Relaxed structures: amorphous SiO2/HfO2 with an oxide layer of 75% Mo and 25% Ra

Each slab has the added oxide between SiO2 below and HfO2 above. Learned potentials melted, quenched and relaxed it. DFT then relaxed only its middle, for up to 12 steps.

A slab (Hf24Mo6O116Ra2Si24), relaxed in r2SCAN:
172
Lattice="10.5 0 0 0 10.5 0 0 0 31" pbc="T T F"
O 4.05 3.231 5.42
O 6.595 4.036 5.493
O 1.349 4.02 5.673
O 7.47 6.649 5.684
O 6.12 1.372 5.83
O 5.039 7.69 5.838
O 3.249 5.728 5.903
Si 5.555 2.891 6.005
O 6.96 9.418 6.04
O 9.084 4.483 6.092
Si 2.902 4.169 6.153
Si 7.578 5.099 6.257
Si 6.583 7.89 6.32
O 8.576 0.774 6.512
Si 0.034 3.964 6.657
Si 3.808 7.034 6.667
Si 7.029 0.372 6.766
O 2.605 8.134 6.777
O 0.008 2.388 7.045
O 0.534 10.145 7.009
Si 9.966 0.881 7.322
O 5.448 2.96 7.612
O 2.979 3.756 7.744
Si 1.488 8.949 7.663
O 0.316 5.029 7.849
O 6.995 5.216 7.793
O 6.71 7.757 7.944
O 4.504 6.445 8.041
O 0.514 7.755 8.219
O 6.599 0.377 8.39
Si 6.077 6.374 8.511
Si 4.164 3.02 8.568
O 2.411 9.719 8.748
O 9.461 0.794 8.851
Si 0.559 6.25 8.86
O 3.743 1.508 8.977
Si 2.621 0.565 9.629
O 1.313 1.487 9.629
O 9.772 5.863 9.822
O 1.908 6.214 9.774
O 4.416 3.887 9.861
Si 6.678 0.271 9.998
Si 10.29 1.568 10.09
O 5.989 5.987 10.096
O 10.169 3.176 10.47
O 7.901 9.802 10.481
O 6.859 1.801 10.608
O 5.373 10.048 10.56
O 3.609 8.115 10.702
Si 9.551 4.659 10.905
Si 5.021 4.927 10.91
Si 2.743 6.818 11.047
O 2.95 0.106 11.132
O 8.054 4.178 11.195
O 10.01 0.579 11.356
Si 4.128 9.495 11.453
O 3.775 5.693 11.607
Si 9.034 9.783 11.614
Si 7.057 3.003 11.693
O 9.783 8.329 11.67
O 5.752 3.934 11.979
O 10.073 5.532 12.219
O 1.638 7.195 12.212
Si 0.031 7.093 12.467
O 7.607 2.264 13.036
O 4.368 9.321 12.982
O 8.352 10.107 13.066
Si 8.072 0.971 13.892
O 10.297 7.459 14.049
O 7.309 7.263 14.173
O 9.424 1.357 14.698
O 6.85 0.634 14.936
Ra 2.941 8.702 14.931
Mo 8.683 7.455 15.117
O 1.348 0.319 15.629
O 6.047 4.654 15.582
Si 10.451 1.094 15.919
O 3.899 0.812 15.981
O 8.563 8.997 16.039
O 2.389 6.273 16.117
O 8.811 6.123 16.204
O 0.709 2.53 16.294
Mo 5.866 0.429 16.489
O 5.306 9.289 16.548
Mo 2.503 1.803 16.665
O 3.369 3.322 16.723
O 5.647 2.331 16.957
Mo 5.526 4.144 17.089
O 9.625 0.605 17.219
O 4.478 5.586 17.744
Mo 2.723 6.166 17.802
O 6.974 0.457 17.857
Ra 9.592 4.099 17.89
Mo 8.848 9.479 18.066
O 6.875 4.473 18.198
O 10.189 8.481 18.198
O 2.298 1.234 18.269
O 1.657 4.837 18.347
O 2.353 7.831 18.297
O 7.525 8.327 18.388
O 8.694 10.232 19.8
O 0.563 2.846 20.07
O 5.827 2.781 20.098
O 8.345 2.861 20.082
O 3.128 6.197 20.09
O 5.825 6.256 20.12
O 3.068 2.879 20.236
O 8.349 6.188 20.157
O 0.632 6.362 20.206
O 6.106 9.789 20.244
O 0.73 9.87 20.181
O 3.202 9.867 20.215
Hf 7.001 1.129 20.437
Hf 6.968 7.886 20.397
Hf 1.811 8.129 20.438
Hf 1.858 1.103 20.489
Hf 6.976 4.537 20.476
Hf 1.763 4.553 20.533
Hf 9.674 2.831 21.647
Hf 4.438 2.809 21.684
Hf 4.41 6.281 21.661
Hf 9.706 6.353 21.651
Hf 4.535 9.801 21.675
Hf 9.777 9.878 21.658
O 0.343 1.121 21.929
O 5.587 1.085 21.915
O 5.547 4.545 21.933
O 0.275 4.564 21.932
O 5.543 7.999 21.901
O 0.314 8.128 21.92
O 8.29 8.171 21.948
O 8.274 1.044 22.046
O 3.054 1.095 22.139
O 8.248 4.515 22.118
O 3.024 8.017 22.079
O 3.019 4.603 22.155
O 4.169 2.825 23.79
O 9.418 2.827 23.784
O 4.166 6.323 23.783
O 9.416 6.325 23.778
O 4.171 9.829 23.789
O 9.42 9.83 23.782
O 1.639 2.826 23.983
O 6.888 2.824 23.982
O 1.635 6.326 23.972
O 6.886 6.325 23.972
O 1.641 9.828 23.983
O 6.888 9.825 23.98
Hf 2.755 1.078 24.274
Hf 8.004 1.075 24.267
Hf 2.752 4.578 24.267
Hf 8.002 4.575 24.261
Hf 2.752 8.075 24.265
Hf 8.002 8.075 24.259
Hf 0.164 2.826 25.372
Hf 5.416 2.824 25.375
Hf 0.163 6.325 25.364
Hf 5.415 6.323 25.367
Hf 0.166 9.825 25.37
Hf 5.417 9.822 25.374
O 9.367 1.078 25.744
O 4.117 4.579 25.745
O 9.365 4.581 25.74
O 4.119 8.074 25.739
O 9.367 8.076 25.735
O 1.309 1.076 25.797
O 4.118 1.078 25.753
O 6.561 1.072 25.793
O 1.308 4.579 25.791
O 6.56 4.576 25.789
O 1.31 8.073 25.789
O 6.562 8.071 25.789

A slab (Hf24Mo6O116Ra2Si24), relaxed in r2SCAN:
172
Lattice="10.5 0 0 0 10.5 0 0 0 31" pbc="T T F"
O 5.556 5.339 5.449
O 2.915 6.08 5.476
O 3.831 10.454 5.489
O 4.749 7.971 5.57
O 6.627 9.704 5.593
O 1.243 9.675 5.724
O 7.293 3.114 6.002
Si 4.431 6.442 5.955
O 9.223 9.119 5.992
Si 5.069 9.499 6.029
O 1.045 4.351 6.11
O 0.517 7.113 6.108
Si 2.395 0.167 6.287
O 1.891 1.73 6.342
O 9.864 2.401 6.413
Si 6.113 4.17 6.448
Si 1.555 5.878 6.366
Si 0.204 8.68 6.5
Si 7.862 9.688 6.669
Si 0.844 2.901 6.846
O 4.822 3.277 6.92
Si 8.362 2.306 6.979
O 8.015 0.734 7.158
O 4.457 6.346 7.569
O 5.171 9.845 7.628
O 6.718 4.893 7.787
O 2.683 10.059 7.774
O 1.917 5.953 7.947
O 7.599 8.615 7.884
O 0.293 8.938 8.107
O 8.348 3.036 8.45
Si 4.509 2.993 8.5
O 0.941 3.118 8.46
Si 3.371 5.82 8.632
Si 4.021 10.445 8.609
O 3.85 1.557 8.699
Si 7.117 3.914 9.03
O 3.652 4.265 9.049
O 5.901 2.885 9.309
Si 7.39 8.281 9.437
Si 0.555 9.212 9.682
O 3.41 6.825 9.865
O 6.236 7.191 9.853
O 4.418 9.885 10.049
Si 0.791 3.264 10.078
O 8.688 7.584 10.17
O 7.127 9.669 10.21
O 1.778 10.214 10.152
O 9.81 10.168 10.189
O 0.852 7.741 10.332
O 7.23 4.784 10.371
O 9.953 2.433 10.544
O 0.73 4.863 10.501
O 2.005 2.386 10.78
Si 6.411 6.034 11.012
Si 9.737 0.963 11.216
Si 0.839 6.356 11.226
Si 1.937 0.843 11.343
Si 3.665 6.816 11.457
O 4.935 5.796 11.662
Si 4.403 9.82 11.666
Si 8.676 7.405 11.809
Si 7.372 10.031 11.771
O 8.268 0.883 11.898
O 4.035 8.28 12.021
O 2.241 6.334 12.077
O 3.27 0.399 12.155
O 0.541 0.754 12.201
O 7.38 6.512 12.217
O 10.048 6.638 12.197
O 5.851 10.175 12.338
O 8.313 8.861 12.455
O 8.445 3.676 13.523
O 1.106 4.225 13.809
O 3.502 8.911 14.704
O 4.493 0.986 15.046
O 3.346 5.202 14.96
O 9.075 6.157 14.965
Mo 8.768 4.271 15.063
O 0.84 8.215 15.139
Mo 1.868 4.396 15.305
O 8.812 8.925 15.708
O 9.983 3.261 15.805
Mo 2.335 8.9 15.91
O 2.3 2.705 16.03
O 7.283 4.109 16.057
Mo 9.662 7.536 16.126
O 0.869 5.597 16.321
Mo 3.901 1.736 16.416
O 2.216 0.073 16.518
O 5.001 3.117 16.618
Ra 5.444 6.261 16.579
O 3.095 7.735 17.133
O 7.273 0.952 17.155
O 6.055 8.944 17.189
O 8.746 6.984 17.552
O 0.433 8.033 17.596
Ra 10.209 1.219 17.831
O 4.522 0.866 17.903
Hf 6.779 2.811 17.878
O 3.128 4.931 17.852
Hf 1.782 6.388 17.981
Mo 6.638 10.109 18.314
O 8.402 3.709 18.44
O 8.139 9.368 18.889
O 5.604 3.609 19.302
O 0.288 6.126 19.434
Hf 9.639 7.998 19.449
O 6.891 1.52 19.551
O 3.059 2.676 19.646
O 5.285 6.374 19.575
O 0.151 9.709 19.606
O 0.201 3.083 19.661
O 2.787 6.592 19.728
O 5.447 9.732 19.689
Hf 3.86 4.602 19.75
O 2.906 9.708 19.76
Hf 3.986 0.901 20.044
Hf 9.374 4.601 19.979
O 8.269 6.646 20.257
Hf 4.1 8.101 20.29
Hf 6.42 2.807 21.138
Hf 1.406 2.718 21.221
O 7.797 4.285 21.185
Hf 6.56 6.155 21.199
Hf 1.306 9.852 21.235
O 2.509 4.576 21.268
Hf 1.43 6.347 21.342
O 2.54 1.003 21.434
O 10.498 7.936 21.462
O 5.145 1.322 21.619
O 5.233 4.518 21.607
O 0.107 1.061 21.703
O 0.011 4.664 21.707
O 5.424 7.814 21.703
O 2.61 8.062 21.675
O 1.203 2.782 23.34
O 6.453 2.782 23.338
O 1.204 6.283 23.342
O 6.454 6.284 23.34
O 1.207 9.777 23.345
O 6.455 9.78 23.341
O 3.926 2.79 23.534
O 9.176 2.781 23.532
O 3.925 6.293 23.536
O 9.177 6.285 23.536
O 3.926 9.788 23.535
O 9.178 9.782 23.535
Hf 5.042 1.038 23.821
Hf 10.292 1.033 23.823
Hf 5.041 4.541 23.822
Hf 10.291 4.534 23.823
Hf 5.044 8.039 23.824
Hf 10.296 8.034 23.827
Hf 2.456 2.789 24.924
Hf 7.704 2.782 24.922
Hf 2.456 6.289 24.928
Hf 7.707 6.283 24.925
Hf 2.459 9.787 24.929
Hf 7.707 9.782 24.925
O 1.161 1.038 25.297
O 3.602 1.04 25.346
O 6.409 1.036 25.296
O 8.851 1.032 25.347
O 1.16 4.539 25.298
O 3.602 4.54 25.348
O 6.41 4.537 25.296
O 8.851 4.531 25.346
O 1.165 8.033 25.303
O 6.415 8.034 25.298
O 3.608 8.041 25.355
O 8.856 8.034 25.353

A slab (Hf24Mo6O116Ra2Si24), relaxed in r2SCAN:
172
Lattice="10.5 0 0 0 10.5 0 0 0 31" pbc="T T F"
O 7.792 6.409 5.496
O 9.318 0.576 5.609
O 6.5 4.325 5.649
O 5.131 6.697 5.604
O 0.735 9.336 5.633
O 4.4 3.028 5.686
O 9.634 3.344 5.78
O 7.236 1.981 5.934
O 1.735 3.892 5.871
O 2.828 7.731 5.893
O 10.344 5.91 5.987
Si 6.416 5.857 6.07
O 9.013 8.357 6.249
Si 8.843 1.992 6.269
Si 5.953 2.95 6.251
Si 9.833 9.723 6.346
Si 0.259 4.372 6.39
Si 9.035 6.769 6.451
Si 2.049 9.017 6.491
Si 3.193 3.701 6.599
O 2.794 10.474 6.598
Si 3.943 6.858 6.706
O 3.531 5.275 7.08
O 3.059 2.506 7.721
O 6.294 5.914 7.7
O 9.304 1.963 7.838
O 5.747 2.725 7.84
O 4.352 7.884 7.943
O 9.842 10.011 7.946
Si 2.815 0.906 7.951
O 0.318 4.396 8.018
O 8.743 6.346 8.024
O 1.593 8.544 7.973
O 1.346 0.961 8.642
Si 10.226 0.905 8.672
O 3.918 0.04 8.836
Si 7.461 5.685 8.802
O 7.516 4.09 9.119
Si 4.268 8.956 9.168
Si 6.26 3.083 9.324
Si 1.607 8.028 9.528
Si 0.685 4.858 9.556
O 1.235 6.428 9.569
O 5.729 8.899 9.851
O 1.698 3.667 10.09
O 5.026 3.817 10.097
O 7.118 6.557 10.111
O 3.111 8.296 10.102
O 9.824 0.835 10.216
O 6.83 1.906 10.286
O 0.707 9.043 10.446
O 9.989 4.831 10.68
Si 6.553 7.901 10.81
Si 0.392 10.494 11.132
O 1.627 1.031 11.328
Si 1.821 2.665 11.404
O 7.826 8.741 11.394
Si 4.652 3.732 11.681
Si 7.209 2.198 11.866
O 3.335 2.84 11.933
O 8.542 3.079 12.004
O 5.578 7.464 12.011
Si 9.816 4.065 12.14
O 4.342 5.189 12.299
O 4.556 0.035 12.408
O 5.944 3.091 12.417
O 0.662 3.183 12.4
O 10.022 10.181 12.463
O 7.288 0.844 12.749
Si 4.937 6.46 13.081
Mo 8.53 9.238 13.058
O 9.675 5.013 13.43
O 9.203 7.764 13.52
Mo 5.585 0.096 13.732
O 6.777 9.111 13.775
O 3.74 7.181 13.91
O 1.929 9.3 14.045
O 6.058 6.002 14.147
O 5.606 1.805 14.751
O 8.849 10.084 14.828
O 1.189 6.663 14.998
Mo 2.434 7.986 14.966
O 4.681 9.949 15.05
Hf 9.923 5.665 15.295
Si 6.421 5.609 15.661
O 7.989 5.193 15.799
O 3.137 2.735 15.938
O 0.301 3.843 15.951
O 5.465 4.364 16.141
O 9.041 7.676 16.15
Mo 4.812 2.638 16.153
O 0.17 0.863 16.262
Mo 9.658 9.395 16.302
O 3.29 8.372 16.501
O 0.891 8.825 16.458
O 6.343 6.773 16.767
Mo 10.183 2.405 16.928
O 8.5 2.408 16.961
O 10.028 5.716 17.464
O 5.077 1.697 17.596
Ra 5.841 9.342 17.581
O 8.82 9.93 17.677
Hf 8.103 6.325 17.834
O 2.163 6.534 18.169
Hf 2 8.523 18.239
Hf 1.291 4.867 18.307
O 0.367 2.8 18.603
O 1.168 10.239 18.803
O 7.452 4.891 18.927
O 7.607 7.827 19.012
O 3.019 4.07 19.136
O 3.693 8.969 19.26
O 0.519 7.993 19.781
O 0.427 4.966 20.087
O 7.019 2.543 20.263
O 7.117 10.246 20.314
Ra 4.146 1.338 20.423
O 4.888 6.438 20.358
Hf 0.569 10.095 20.633
O 9.698 1.176 20.668
Hf 7.392 4.485 20.801
Hf 3.668 4.91 20.811
O 1.659 1.276 20.922
Hf 0.478 2.862 20.883
Hf 7.505 8.276 20.925
Hf 3.825 7.964 21.023
O 8.657 6.372 21.099
Hf 0.24 6.682 21.175
Hf 7.867 1.221 21.293
O 2.379 6.439 21.27
O 5.489 4.117 21.544
O 9.092 3.61 21.584
O 2.165 3.739 21.65
O 5.588 8.805 21.605
O 9.244 9.102 21.564
O 2.15 9.16 21.597
O 0.38 2.432 23.195
O 3.877 2.433 23.195
O 7.378 2.434 23.197
O 0.379 7.684 23.187
O 3.88 7.685 23.187
O 7.381 7.684 23.189
O 0.38 4.959 23.385
O 3.876 4.959 23.383
O 7.378 4.96 23.385
O 0.379 10.211 23.385
O 3.884 10.212 23.384
O 7.383 10.213 23.381
Hf 2.128 3.842 23.677
Hf 5.627 3.845 23.675
Hf 9.128 3.844 23.676
Hf 2.132 9.096 23.668
Hf 5.633 9.096 23.668
Hf 9.13 9.095 23.671
Hf 0.38 1.179 24.779
Hf 3.882 1.179 24.778
Hf 7.381 1.18 24.779
Hf 0.381 6.431 24.773
Hf 3.878 6.432 24.771
Hf 7.379 6.432 24.773
O 2.128 7.724 25.14
O 5.63 7.727 25.142
O 9.132 7.725 25.145
O 2.132 0.03 25.198
O 5.634 0.033 25.2
O 9.128 0.031 25.203
O 2.127 2.472 25.153
O 5.625 2.476 25.151
O 9.131 2.474 25.151
O 2.13 5.282 25.202
O 5.627 5.286 25.197
O 9.128 5.284 25.2

A slab (Hf24Mo6O116Ra2Si24), relaxed in r2SCAN:
172
Lattice="10.5 0 0 0 10.5 0 0 0 31" pbc="T T F"
O 3.676 7.601 5.381
O 3.082 10.198 5.514
O 5.307 5.463 5.596
O 2.122 2.226 5.677
O 2.661 4.949 5.671
O 0.123 4.007 5.872
O 5.762 9.239 5.887
Si 3.829 6.07 5.978
O 0.396 0.261 6.105
O 7.866 4.524 6.129
O 7.292 7.121 6.121
Si 4.127 9.036 6.06
O 8.884 2.026 6.23
Si 1.704 3.715 6.234
O 8.358 9.813 6.184
Si 1.979 0.696 6.253
Si 6.698 5.622 6.477
Si 9.169 3.607 6.555
Si 7.172 8.71 6.553
Si 9.377 0.523 6.683
O 3.804 6.419 7.56
O 4.008 9.13 7.676
O 2.336 0.606 7.848
O 1.901 3.538 7.837
O 6.119 5.39 8.028
O 9.402 3.874 8.14
O 7.287 8.563 8.187
O 9.405 0.626 8.31
O 8.967 6.445 8.424
Si 3.455 10.267 8.672
Si 4.685 5.792 8.752
Si 9.754 5.168 9.045
O 0.86 5.498 9.097
Si 8.414 7.812 9.098
O 4.608 0.813 9.194
Si 2.058 4.343 9.208
O 9.755 8.723 9.166
O 3.647 4.69 9.348
Si 9.629 10.264 9.652
O 4.79 6.92 9.908
O 3.161 9.2 9.892
O 5.809 9.242 10.303
O 0.509 0.094 10.422
O 1.677 3.36 10.422
O 9.832 2.443 10.521
Si 4.447 8.379 10.508
O 9.134 5.037 10.583
O 7.828 7.682 10.59
O 8.287 10.297 10.601
Si 4.5 1.274 10.823
Si 7.241 9.136 11.041
O 4.99 2.79 11.069
O 2.937 0.97 11.151
Si 1.531 0.362 11.623
Mo 0.29 3.122 11.725
O 6.761 4.524 11.939
Si 8.351 4.915 12.049
O 5.296 0.518 12.071
O 4.036 5 12.125
O 4.175 8.461 12.096
Si 5.261 3.905 12.245
O 1.239 4.76 12.4
O 0.967 1.621 12.542
O 1.608 9.469 12.499
O 6.992 9.093 12.64
O 9.302 3.719 12.693
Si 2.651 5.221 12.993
O 8.605 6.166 13.02
O 2.535 6.855 13.246
O 8.935 1.042 13.498
Mo 5.524 9.81 13.512
Mo 2.85 8.646 13.609
O 5.062 3.297 13.749
O 3.582 10.308 13.891
O 2.88 4.491 14.41
O 4.823 8.345 14.421
O 7.505 3.193 14.601
Si 8.735 6.668 14.582
O 10.056 7.637 14.749
O 6.304 0.18 14.757
Mo 8.757 2.08 14.841
O 7.417 7.495 14.928
Si 4.369 4.157 14.982
O 5.196 5.502 15.225
O 1.935 8.485 15.191
O 10.304 2.913 15.337
O 8.931 5.473 15.662
Si 0.719 7.481 15.876
O 1.125 5.964 16.113
Hf 5.874 7.105 16.115
O 8.217 1.007 16.302
O 4.103 3.438 16.418
Hf 10.293 4.477 16.71
O 5.026 0.635 16.915
Mo 6.687 0.202 17.002
O 6.902 8.992 17.005
O 4.379 8.038 17.068
O 0.432 8.23 17.289
O 1.566 3.487 17.473
Ra 2.41 10.498 17.554
O 9.131 3.294 17.931
O 6.353 6.399 17.921
Mo 3.213 3.82 18.077
O 3.907 5.458 18.354
O 10.318 5.578 18.594
O 7.134 0.591 18.729
O 3.775 2.39 18.869
Hf 4.495 7.386 18.898
Hf 10.433 7.537 19.148
O 2.911 8.587 19.189
O 6.597 3.568 19.304
Hf 8.214 2.48 19.48
Hf 7.329 5.48 19.471
O 8.472 7.409 19.577
O 9.893 9.541 19.624
O 2.233 4.379 19.838
O 5.843 8.652 19.868
Hf 7.788 9.392 20.046
O 10.42 2.239 20.068
Hf 0.196 4.17 20.126
O 1.939 0.251 20.365
O 8.696 4.275 20.516
O 1.172 7.152 20.655
O 8.394 0.781 20.804
O 6.192 6.181 20.803
Hf 10.455 0.415 20.987
O 3.788 7.102 21.103
Hf 2.41 8.887 21.135
Ra 4.338 1.777 21.465
Hf 2.579 5.496 21.546
Hf 5.675 7.83 21.821
O 7.411 8.952 21.917
O 0.769 4.543 21.968
O 4.211 9.406 22.028
O 4.013 4.332 22.071
O 0.661 9.435 22.095
O 2.381 0.535 23.671
O 5.881 0.538 23.665
O 9.372 0.537 23.668
O 2.383 5.787 23.675
O 5.885 5.79 23.677
O 9.374 5.788 23.679
O 2.385 3.258 23.864
O 5.882 3.261 23.869
O 9.38 3.262 23.867
O 2.384 8.508 23.867
O 5.887 8.508 23.87
O 9.383 8.508 23.867
Hf 0.634 4.375 24.156
Hf 4.134 4.375 24.158
Hf 7.632 4.378 24.161
Hf 0.633 9.623 24.152
Hf 4.136 9.622 24.151
Hf 7.633 9.624 24.151
Hf 2.383 1.786 25.254
Hf 5.882 1.784 25.254
Hf 9.38 1.787 25.253
Hf 2.385 7.038 25.259
Hf 5.886 7.037 25.264
Hf 9.383 7.038 25.263
O 0.626 0.49 25.624
O 4.135 0.488 25.624
O 7.628 0.491 25.625
O 0.635 5.741 25.631
O 4.134 5.74 25.633
O 7.631 5.741 25.641
O 0.634 2.931 25.676
O 4.131 2.93 25.683
O 7.631 2.933 25.683
O 0.634 8.184 25.681
O 4.134 8.182 25.681
O 7.636 8.186 25.685

A slab (Hf24Mo6O116Ra2Si24), relaxed in r2SCAN:
172
Lattice="10.5 0 0 0 10.5 0 0 0 31" pbc="T T F"
O 2.317 4.683 5.387
O 10.159 4.002 5.55
O 4.77 3.497 5.581
O 4.715 6.122 5.658
O 7.372 3.883 5.939
Si 3.841 4.795 5.98
O 1.594 2.268 6.161
Si 1.159 3.825 6.176
O 6.919 7.622 6.191
O 6.469 1.469 6.413
O 2.811 0.039 6.533
Si 6.066 3.047 6.464
Si 8.874 3.632 6.501
O 8.157 9.908 6.534
Si 5.41 7.195 6.668
O 4.389 8.449 6.736
O 8.982 2.022 6.795
O 9.612 7.793 6.948
Si 7.846 0.887 7.09
Si 8.081 8.376 7.075
Si 2.26 1.358 7.31
Si 3.17 9.232 7.427
O 3.602 4.779 7.579
O 1.856 8.238 7.593
O 1.033 4.197 7.763
O 8.996 4.578 7.824
O 5.712 3.369 8.036
O 3.384 2.216 8.122
Si 0.318 7.854 8.069
O 5.585 6.609 8.183
O 1.217 0.791 8.412
Si 4.162 3.597 8.521
O 7.567 8.204 8.635
O 7.768 0.681 8.676
Si 10.361 4.846 8.677
O 0.245 6.421 8.842
O 3.718 9.927 8.803
O 10.392 9.069 9.045
Si 6.35 7.451 9.364
Si 0.578 10.435 9.586
O 5.455 8.624 9.949
O 5.57 0.831 10.037
Si 7.148 1.192 10.056
O 7.631 2.752 10.141
O 3.968 4.026 10.053
O 9.995 4.204 10.129
Si 4.647 9.985 10.127
O 10.007 0.945 10.195
O 6.736 6.597 10.689
O 1.586 10.101 10.817
Si 8.791 3.516 10.985
O 7.841 0.434 11.335
Si 4.223 4.141 11.644
Si 9.349 0.916 11.672
O 4.061 9.919 11.656
O 7.972 4.53 11.938
O 5.3 2.983 12.013
O 4.736 5.637 12.037
O 9.409 2.479 12.087
Si 5.996 6.678 12.155
Si 1.382 10.421 12.396
O 2.892 3.8 12.519
O 5.715 8.199 12.561
O 10.257 0.033 12.653
O 2.056 1.326 12.849
O 5.878 0.522 13.02
Si 5.013 9.611 12.994
Si 5.574 2.061 13.338
O 1.861 9.17 13.304
O 6.892 6.143 13.436
Si 2.669 2.613 13.62
Mo 7.71 4.518 13.802
O 6.934 2.806 13.909
O 4.175 2.224 14.202
O 9.324 4.657 14.226
O 4.526 9.434 14.51
O 1.77 3.11 14.875
O 7.114 8.576 15.24
Mo 1.618 9.104 15.168
O 10.446 8.758 15.434
O 1.916 0.215 15.708
O 7.091 4.713 15.678
O 6.141 0.76 15.797
O 9.556 2.567 16.029
O 2.534 7.824 15.965
Mo 5.976 9.575 16.085
Mo 0.488 3.409 16.293
O 4.441 4.268 16.511
O 0.088 5.054 16.65
Mo 6.019 4.433 17.127
Ra 8.832 7.414 17.099
O 4.341 9.225 17.058
Ra 3.698 1.568 17.218
O 1.218 2.714 17.786
O 6.399 2.844 17.821
O 3.121 6.36 17.839
O 6.765 9.434 17.761
O 6.348 6.043 17.905
Mo 3.237 8.042 18.006
O 1.77 9.171 18.028
O 4.73 8.111 19.326
O 5.121 0.876 19.566
O 5.125 4.302 19.587
O 10.323 7.721 19.59
O 10.414 0.806 19.67
O 2.417 0.879 19.708
O 10.376 4.376 19.703
O 7.622 0.847 19.755
O 2.351 4.343 19.791
O 7.631 4.345 19.785
O 7.473 7.773 19.773
Hf 6.381 9.667 19.846
O 2.343 7.744 19.855
Hf 1.065 2.6 19.981
Hf 6.38 2.563 20.008
Hf 6.394 5.981 20.019
Hf 1.076 9.648 19.98
Hf 1.043 6.019 20.154
Hf 9.015 0.802 21.218
Hf 3.778 0.852 21.207
Hf 3.746 4.331 21.195
Hf 8.961 7.825 21.22
Hf 9.018 4.308 21.259
O 4.878 6.176 21.329
Hf 3.773 7.901 21.281
O 4.907 2.588 21.44
O 10.131 9.522 21.434
O 4.939 9.582 21.388
O 10.142 2.565 21.455
O 10.142 6.088 21.573
O 2.367 9.607 21.637
O 7.619 9.57 21.621
O 2.372 2.576 21.659
O 7.625 2.579 21.681
O 2.365 6.064 21.725
O 7.62 6.058 21.696
O 3.522 0.829 23.351
O 8.773 0.822 23.359
O 3.519 4.331 23.355
O 8.77 4.328 23.358
O 3.515 7.838 23.353
O 8.767 7.827 23.357
O 0.996 0.83 23.546
O 0.994 4.331 23.547
O 0.991 7.831 23.546
O 6.242 7.829 23.549
O 6.247 0.829 23.551
O 6.247 4.329 23.552
Hf 2.112 2.58 23.836
Hf 7.362 2.578 23.844
Hf 2.108 6.082 23.837
Hf 7.359 6.081 23.843
Hf 2.111 9.581 23.835
Hf 7.36 9.579 23.842
Hf 4.775 0.827 24.936
Hf 10.03 0.826 24.938
Hf 4.775 4.328 24.939
Hf 10.027 4.328 24.939
Hf 4.772 7.83 24.937
Hf 10.025 7.829 24.939
O 3.483 2.581 25.308
O 8.736 2.581 25.314
O 3.479 6.084 25.308
O 8.733 6.081 25.313
O 3.482 9.585 25.308
O 8.733 9.578 25.315
O 0.676 2.578 25.359
O 5.923 2.578 25.365
O 0.673 6.08 25.362
O 5.92 6.079 25.365
O 0.675 9.579 25.362
O 5.923 9.577 25.364
